Relaxed structures: Im-3m Li(100) on Pm-3m HfRu(110)

6 cells of Li(100) on 5 of HfRu(110), with [02-1] along [1-1-2]; the film is strained by +3.6% and −2.3% in the plane and −0.6% along its normal. The learned potential PET-MAD placed the film on the substrate, for up to three pairs of terminations. DFT then relaxed up to 6 Å on each side of the interface, with the rest of the substrate held and the rest of the film rigid, and the same atoms of each slab alone.

The interface (Hf30Li42Ru30), relaxed in r2SCAN+rVV10:
102
Lattice="-6.4389 4.553 0 -3.2194 -9.1059 0 0 0 38.4" pbc="T T F"
Hf -6.434 -6.831 7.394
Hf -3.214 -6.831 7.394
Hf -6.434 -2.278 7.394
Hf -3.214 -2.278 7.394
Hf -6.434 2.275 7.394
Ru -8.043 -4.56 7.618
Ru -4.824 -4.56 7.618
Ru -8.043 -0.007 7.618
Ru -4.824 -0.007 7.618
Ru -1.604 -0.007 7.618
Ru -4.829 -6.832 9.735
Hf -9.655 -4.554 9.686
Hf -6.435 -4.554 9.686
Hf -3.216 -4.554 9.686
Ru -8.048 -2.279 9.735
Ru -4.829 -2.279 9.735
Ru -1.609 -2.279 9.735
Hf -6.435 -0.001 9.686
Hf -3.216 -0.001 9.686
Ru -4.829 2.274 9.735
Hf -3.219 -6.829 12.02
Ru -8.049 -4.553 12.02
Ru -4.829 -4.553 12.02
Ru -1.61 -4.553 12.02
Hf -6.439 -2.276 12.02
Hf -3.219 -2.276 12.02
Ru -4.829 0 12.02
Ru -1.61 0 12.02
Hf -6.439 2.277 12.02
Hf -3.219 2.277 12.02
Ru -4.83 -6.829 14.284
Hf -6.439 -4.553 14.29
Hf -3.221 -4.553 14.288
Ru -8.049 -2.277 14.285
Ru -4.831 -2.278 14.284
Ru -1.611 -2.278 14.283
Hf -6.44 -0.002 14.289
Hf -3.221 0 14.29
Hf 0 0.001 14.289
Ru -4.829 2.277 14.284
Ru -1.609 -0.001 16.549
Hf -6.44 -6.824 16.6
Hf -3.22 -6.825 16.598
Ru -8.048 -4.553 16.559
Ru -4.832 -4.553 16.561
Ru -1.614 -4.555 16.556
Hf -6.44 -2.283 16.602
Hf -3.222 -2.282 16.597
Ru -4.832 -0.002 16.55
Hf -6.439 2.274 16.595
Ru -4.822 -6.831 18.76
Hf -9.65 -4.553 18.847
Ru -8.049 -2.28 18.776
Ru -4.835 -2.27 18.769
Ru -1.612 -2.276 18.759
Hf -6.464 -0.01 18.85
Hf -3.213 -0.004 18.841
Ru -4.833 2.267 18.768
Hf -3.231 -4.552 18.88
Hf -6.435 -4.55 18.889
Li -6.372 -6.835 20.899
Li -3.24 -2.285 20.928
Li -6.476 2.273 20.922
Li -3.207 -6.806 20.952
Li -6.409 -2.281 21.061
Li -4.844 0.024 21.226
Li -1.616 0.001 21.408
Li -8.129 -4.565 21.561
Li -4.838 -4.647 21.615
Li -1.576 -4.435 21.609
Li -4.522 1.905 23.223
Li -3.453 -0.902 23.459
Li -8.537 -2.112 23.839
Li -4.94 -7.57 23.894
Li -6.098 -0.527 23.878
Li -0.61 -1.691 23.957
Li -6.594 -4.634 24.12
Li -3.41 -3.721 24.07
Li -4.34 -5.63 26.026
Li -9.169 -4.113 26.026
Li -5.949 -2.595 26.026
Li -2.73 -1.078 26.026
Li -7.559 0.44 26.026
Li -4.34 1.958 26.026
Li -6.756 -4.87 27.699
Li -3.537 -3.352 27.699
Li -8.366 -1.835 27.699
Li -5.147 -0.317 27.699
Li -1.927 1.201 27.699
Li -6.756 2.718 27.699
Li -4.342 -5.623 29.357
Li -9.172 -4.105 29.357
Li -5.952 -2.587 29.357
Li -2.733 -1.07 29.357
Li -7.562 0.448 29.357
Li -4.342 1.966 29.357
Li -6.761 -4.862 31.191
Li -3.542 -3.344 31.191
Li -8.371 -1.827 31.191
Li -5.151 -0.309 31.191
Li -1.932 1.208 31.191
Li -6.761 2.726 31.191

The strained slab of Im-3m Li(100) alone (Li42), relaxed in r2SCAN+rVV10:
42
Lattice="-6.4389 4.553 0 -3.2194 -9.1059 0 0 0 24" pbc="T T F"
Li -6.767 -4.897 6.833
Li -3.548 -3.379 6.833
Li -8.377 -1.862 6.833
Li -5.157 -0.344 6.833
Li -1.938 1.174 6.833
Li -6.767 2.691 6.833
Li -4.349 -5.658 8.668
Li -9.178 -4.14 8.668
Li -5.959 -2.622 8.668
Li -2.739 -1.105 8.668
Li -7.568 0.413 8.668
Li -4.349 1.931 8.668
Li -6.761 -4.904 10.327
Li -3.542 -3.386 10.327
Li -8.371 -1.869 10.327
Li -5.152 -0.351 10.327
Li -1.932 1.167 10.327
Li -6.761 2.684 10.327
Li -4.346 -5.665 12.001
Li -9.175 -4.147 12.001
Li -5.955 -2.63 12.001
Li -2.736 -1.112 12.001
Li -7.565 0.406 12.001
Li -4.346 1.923 12.001
Li -6.762 -4.904 13.675
Li -3.543 -3.387 13.675
Li -8.372 -1.869 13.675
Li -5.152 -0.352 13.675
Li -1.933 1.166 13.675
Li -6.762 2.684 13.675
Li -4.348 -5.657 15.332
Li -9.177 -4.139 15.332
Li -5.958 -2.622 15.332
Li -2.738 -1.104 15.332
Li -7.568 0.413 15.332
Li -4.348 1.931 15.332
Li -6.767 -4.897 17.166
Li -3.547 -3.379 17.166
Li -8.376 -1.861 17.166
Li -5.157 -0.344 17.166
Li -1.938 1.174 17.166
Li -6.767 2.692 17.166
